Relaxed crystal structures

La3Mn2C3 (I4/mmm), relaxed in r2SCAN:
{"group": "I4/mmm", "cell": {"a": 3.902, "c": 20.627}, "sites": [["La", "2b", 0, 0, 0.5], ["La", "4e", 0, 0, 0.314], ["Mn", "4e", 0, 0, 0.0927], ["C", "2a", 0, 0, 0], ["C", "4e", 0, 0, 0.1833]]}

La21Fe8C12Sb7 (Fm-3m), relaxed in r2SCAN:
{"group": "Fm-3m", "cell": {"a": 16.52}, "sites": [["La", "48h", 0, 0.1704, 0.1704], ["La", "32f", 0.3623, 0.3623, 0.3623], ["La", "4b", 0.5, 0.5, 0.5], ["Fe", "32f", 0.1944, 0.1944, 0.1944], ["Sb", "24e", 0.2928, 0, 0], ["Sb", "4a", 0, 0, 0], ["C", "48g", 0.1067, 0.25, 0.25]]}

La20Mn8AgC12Sb7 (Fm-3m), relaxed in r2SCAN:
{"group": "Fm-3m", "cell": {"a": 16.463}, "sites": [["La", "48h", 0, 0.1683, 0.1683], ["La", "32f", 0.3684, 0.3684, 0.3684], ["Ag", "4b", 0.5, 0.5, 0.5], ["Mn", "32f", 0.1915, 0.1915, 0.1915], ["Sb", "24e", 0.2858, 0, 0], ["Sb", "4a", 0, 0, 0], ["C", "48g", 0.1095, 0.25, 0.25]]}

La20Mn8AgC12Sb7 (Fm-3m), relaxed in PBEsol:
{"group": "Fm-3m", "cell": {"a": 16.149}, "sites": [["La", "48h", 0, 0.1687, 0.1687], ["La", "32f", 0.3686, 0.3686, 0.3686], ["Ag", "4b", 0.5, 0.5, 0.5], ["Mn", "32f", 0.1979, 0.1979, 0.1979], ["Sb", "24e", 0.2868, 0, 0], ["Sb", "4a", 0, 0, 0], ["C", "48g", 0.1063, 0.25, 0.25]]}

Ca8La12Fe8AgC12Sb7 (Fm-3m), relaxed in r2SCAN:
{"group": "Fm-3m", "cell": {"a": 16.101}, "sites": [["La", "48h", 0, 0.1689, 0.1689], ["Ca", "32f", 0.3682, 0.3682, 0.3682], ["Ag", "4b", 0.5, 0.5, 0.5], ["Fe", "32f", 0.1958, 0.1958, 0.1958], ["Sb", "24e", 0.2926, 0, 0], ["Sb", "4a", 0, 0, 0], ["C", "48g", 0.1085, 0.25, 0.25]]}

V2C18SbTe3 (P-3m1), relaxed in r2SCAN:
{"group": "P-3m1", "cell": {"a": 7.353, "c": 14.875}, "sites": [["V", "1a", 0, 0, 0], ["V", "3e", 0.5, 0, 0], ["Te", "6i", 0.1674, 0.8326, 0.1147], ["Sb", "2d", "1/3", "2/3", 0.8808], ["C", "2c", 0, 0, 0.3807], ["C", "2d", "1/3", "2/3", 0.3799], ["C", "2d", "1/3", "2/3", 0.6189], ["C", "12j", 0.3333, 0, 0.3806], ["C", "6i", 0.1111, 0.8889, 0.3806], ["C", "6i", 0.4445, 0.5555, 0.3802], ["C", "6i", 0.7778, 0.2222, 0.3809]]}

TiC30Sb3Te6 (P3), relaxed in r2SCAN:
{"group": "P3", "cell": {"a": 4.253, "c": 39.39}, "sites": [["Te", "1a", 0, 0, 0], ["Ti", "1b", "1/3", "2/3", 0.0344], ["Te", "1c", "2/3", "1/3", 0.0779], ["Sb", "1a", 0, 0, 0.131], ["Te", "1b", "1/3", "2/3", 0.1733], ["Te", "1c", "2/3", "1/3", 0.259], ["Sb", "1a", 0, 0, 0.3026], ["Te", "1b", "1/3", "2/3", 0.3534], ["Sb", "1c", "2/3", "1/3", 0.4047], ["Te", "1a", 0, 0, 0.4479], ["C", "3d", 0.3333, 0, 0.5437], ["C", "3d", 0.6667, 0, 0.5437], ["C", "1a", 0, 0, 0.6331], ["C", "1b", "1/3", "2/3", 0.6331], ["C", "1c", "2/3", "1/3", 0.6331], ["C", "3d", 0.3333, 0, 0.6331], ["C", "3d", 0.3333, 0, 0.7227], ["C", "3d", 0.6667, 0, 0.7227], ["C", "1a", 0, 0, 0.8123], ["C", "1b", "1/3", "2/3", 0.8123], ["C", "1c", "2/3", "1/3", 0.8123], ["C", "3d", 0.3333, 0, 0.8123], ["C", "3d", 0.3333, 0, 0.9021], ["C", "3d", 0.6667, 0, 0.9021]]}
